Relaxed structures: Pm-3m HfRu(110) on Fddd Sc2Te3(001)

6 cells of HfRu(110) on 2 of Sc2Te3(001), with [1-12] along [100]; the film is strained by +4.8% and +4.8% in the plane and −4.0% along its normal. The learned potential PET-MAD placed the film on the substrate, for up to three pairs of terminations. DFT then relaxed up to 6 Å on each side of the interface, with the rest of the substrate held and the rest of the film rigid, and the same atoms of each slab alone.

The interface (36 Hf, 36 Ru, 32 Sc and 48 Te atoms), relaxed in r2SCAN+rVV10:
152
Lattice="-4.7678 6.7459 0 -9.5447 -6.7459 0 0 0 50.4" pbc="T T F"
Te -9.681 -1.777 7.25
Te -2.524 -1.777 7.25
Te -11.783 1.778 7.255
Te -4.627 1.778 7.255
Sc -11.927 -3.367 7.8
Sc -4.771 -3.367 7.8
Sc -8.351 -3.371 9.298
Sc -10.735 0.004 9.297
Sc -3.579 0.004 9.297
Sc -5.963 3.374 9.298
Te -13.184 -1.579 9.505
Te -6.028 -1.579 9.505
Te -8.289 1.582 9.505
Te -1.132 1.582 9.505
Te -7.147 -5.038 11.421
Te -9.549 -1.707 11.422
Te -4.759 1.708 11.421
Te -7.16 5.039 11.422
Sc -11.928 -3.37 11.491
Sc -4.771 -3.37 11.491
Sc -8.351 -3.373 13.528
Te -5.963 -1.687 13.499
Te -8.349 1.687 13.499
Te -1.193 1.687 13.499
Sc -5.962 3.373 13.528
Te -3.575 5.059 13.499
Sc -4.772 -3.373 15.547
Sc -2.384 3.373 15.547
Te -9.56 -1.661 15.556
Te -2.404 -1.661 15.556
Sc -7.156 0 15.566
Sc 0 0 15.566
Te -11.909 1.661 15.556
Te -4.752 1.661 15.556
Sc -8.351 -3.373 17.585
Te -5.965 -1.685 17.614
Te -8.348 1.685 17.614
Te -1.192 1.685 17.614
Sc -5.962 3.373 17.585
Te -3.576 5.061 17.614
Te -7.159 -5.058 19.68
Te -9.542 -1.688 19.68
Sc -7.156 0 19.709
Sc 0 0 19.709
Te -4.771 1.688 19.68
Te -7.154 5.058 19.68
Sc -8.351 -3.373 21.728
Te -5.947 -1.711 21.738
Sc -10.734 0 21.747
Sc -3.578 0 21.747
Te -8.366 1.711 21.738
Te -1.21 1.712 21.738
Sc -5.962 3.373 21.728
Te -3.558 5.034 21.738
Te -9.543 -1.686 23.795
Te -2.387 -1.686 23.795
Sc -7.156 0 23.766
Sc 0 0 23.766
Te -11.925 1.686 23.795
Te -4.769 1.686 23.795
Te -5.946 -1.699 25.812
Te -8.366 1.696 25.813
Te -10.727 -5.066 25.866
Sc -10.75 0.008 25.895
Sc -3.563 -0.01 25.895
Te -3.584 5.063 25.865
Te -7.293 -4.843 27.749
Te -7.019 4.839 27.748
Sc -7.156 -0.002 27.776
Sc -9.54 3.371 27.822
Sc -2.384 3.371 27.825
Sc -4.768 6.743 27.922
Te -9.653 -1.519 28.087
Te -4.66 1.515 28.088
Te -6.104 -1.743 29.928
Te -8.208 1.737 29.929
Te -13.011 -1.689 29.989
Sc -3.396 -0.6 29.986
Sc -10.917 0.595 29.987
Te -1.302 1.681 29.989
Hf -8.034 -2.342 32.118
Hf -6.277 2.33 32.119
Hf -9.541 3.367 32.145
Ru -5.418 -0.418 32.235
Ru -8.893 0.408 32.235
Hf -4.767 6.741 32.171
Ru -2.441 -1.61 32.333
Hf -11.119 -1.242 32.312
Hf -3.191 1.232 32.313
Ru -11.87 1.602 32.333
Ru -10.261 -3.871 32.373
Ru -4.05 3.861 32.373
Ru -6.362 -2.789 34.339
Hf -7.156 -0.006 34.301
Ru -7.949 2.778 34.339
Hf -8.714 -4.514 34.396
Ru -9.515 -1.711 34.416
Hf -3.99 -1.129 34.367
Ru -12.755 -0.579 34.417
Ru -1.556 0.569 34.418
Hf -10.32 1.118 34.367
Ru -4.796 1.7 34.416
Hf -5.597 4.504 34.395
Hf -2.383 3.368 34.462
Ru -10.323 -3.936 36.616
Hf -7.932 -2.242 36.587
Ru -2.4 -1.692 36.611
Hf -11.122 -1.114 36.606
Ru -5.574 -0.562 36.59
Ru -8.737 0.551 36.59
Hf -3.189 1.103 36.606
Ru -11.911 1.681 36.611
Hf -6.379 2.231 36.586
Hf -9.54 3.368 36.583
Ru -3.989 3.925 36.616
Hf -4.767 6.74 36.604
Hf -8.748 -4.503 38.775
Ru -6.362 -2.817 38.775
Ru -9.542 -1.692 38.775
Hf -3.976 -1.13 38.775
Ru -12.722 -0.568 38.775
Hf -7.156 -0.006 38.775
Ru -1.589 0.556 38.775
Hf -10.336 1.119 38.775
Ru -4.769 1.681 38.775
Ru -7.949 2.805 38.775
Hf -2.383 3.367 38.775
Hf -5.563 4.492 38.775
Ru -10.338 -3.941 40.989
Hf -7.949 -2.256 41.016
Hf -11.129 -1.132 41.016
Ru -5.566 -0.568 40.989
Ru -8.746 0.556 40.989
Hf -3.176 1.117 41.016
Ru -11.926 1.68 40.989
Hf -6.356 2.241 41.016
Hf -9.536 3.366 41.016
Ru -3.974 3.929 40.989
Ru -7.154 5.053 40.989
Hf -4.764 6.739 41.016
Ru -6.359 -2.826 43.015
Ru -9.539 -1.701 43.015
Ru -12.719 -0.577 43.015
Ru -1.586 0.547 43.015
Ru -4.766 1.672 43.015
Ru -7.946 2.796 43.015
Hf -8.744 -4.501 43.144
Hf -3.972 -1.128 43.144
Hf -7.152 -0.004 43.144
Hf -10.332 1.12 43.144
Hf -2.38 3.369 43.144
Hf -5.56 4.493 43.144

The strained slab of Pm-3m HfRu(110) alone (36 Hf and 36 Ru atoms), relaxed in r2SCAN+rVV10:
72
Lattice="-4.7678 6.7459 0 -9.5447 -6.7459 0 0 0 24" pbc="T T F"
Hf -9.54 -6.727 6.575
Hf -4.767 -3.353 6.575
Hf -7.946 -2.229 6.575
Hf -11.127 -1.102 6.576
Hf -3.174 1.144 6.575
Hf -6.355 2.27 6.575
Ru -10.351 -3.989 6.695
Ru -5.58 -0.617 6.695
Ru -8.759 0.511 6.695
Ru -11.939 1.634 6.695
Ru -3.987 3.883 6.695
Ru -7.165 5.009 6.695
Hf -8.746 -4.501 8.702
Ru -6.363 -2.818 8.733
Ru -9.543 -1.694 8.732
Hf -3.974 -1.128 8.702
Ru -12.723 -0.57 8.732
Hf -7.154 -0.003 8.702
Ru -1.591 0.555 8.733
Hf -10.334 1.121 8.703
Ru -4.771 1.679 8.732
Ru -7.951 2.804 8.732
Hf -2.381 3.37 8.702
Hf -5.561 4.494 8.703
Ru -10.338 -3.942 10.933
Hf -7.953 -2.254 10.919
Hf -11.132 -1.129 10.919
Ru -5.566 -0.57 10.933
Ru -8.746 0.555 10.933
Hf -3.18 1.119 10.919
Ru -11.926 1.679 10.933
Hf -6.36 2.243 10.919
Hf -9.54 3.368 10.919
Ru -3.974 3.928 10.933
Ru -7.154 5.052 10.933
Hf -4.768 6.741 10.919
Hf -8.748 -4.502 13.096
Ru -6.362 -2.815 13.096
Ru -9.542 -1.691 13.096
Hf -3.976 -1.129 13.096
Ru -12.722 -0.567 13.096
Hf -7.156 -0.004 13.096
Ru -1.589 0.558 13.096
Hf -10.336 1.12 13.096
Ru -4.77 1.682 13.096
Ru -7.95 2.807 13.096
Hf -2.383 3.369 13.096
Hf -5.563 4.493 13.096
Ru -10.338 -3.94 15.31
Hf -7.949 -2.254 15.336
Hf -11.129 -1.13 15.336
Ru -5.566 -0.567 15.31
Ru -8.746 0.558 15.31
Hf -3.177 1.119 15.336
Ru -11.926 1.682 15.31
Hf -6.357 2.243 15.336
Hf -9.537 3.367 15.336
Ru -3.974 3.93 15.31
Ru -7.154 5.055 15.31
Hf -4.764 6.74 15.336
Ru -6.359 -2.824 17.336
Ru -9.539 -1.7 17.336
Ru -12.719 -0.576 17.336
Ru -1.586 0.549 17.336
Ru -4.766 1.673 17.336
Ru -7.946 2.797 17.336
Hf -8.745 -4.5 17.465
Hf -11.925 -3.376 17.465
Hf -3.972 -1.127 17.465
Hf -7.152 -0.003 17.465
Hf -10.332 1.122 17.465
Hf -5.56 4.495 17.465
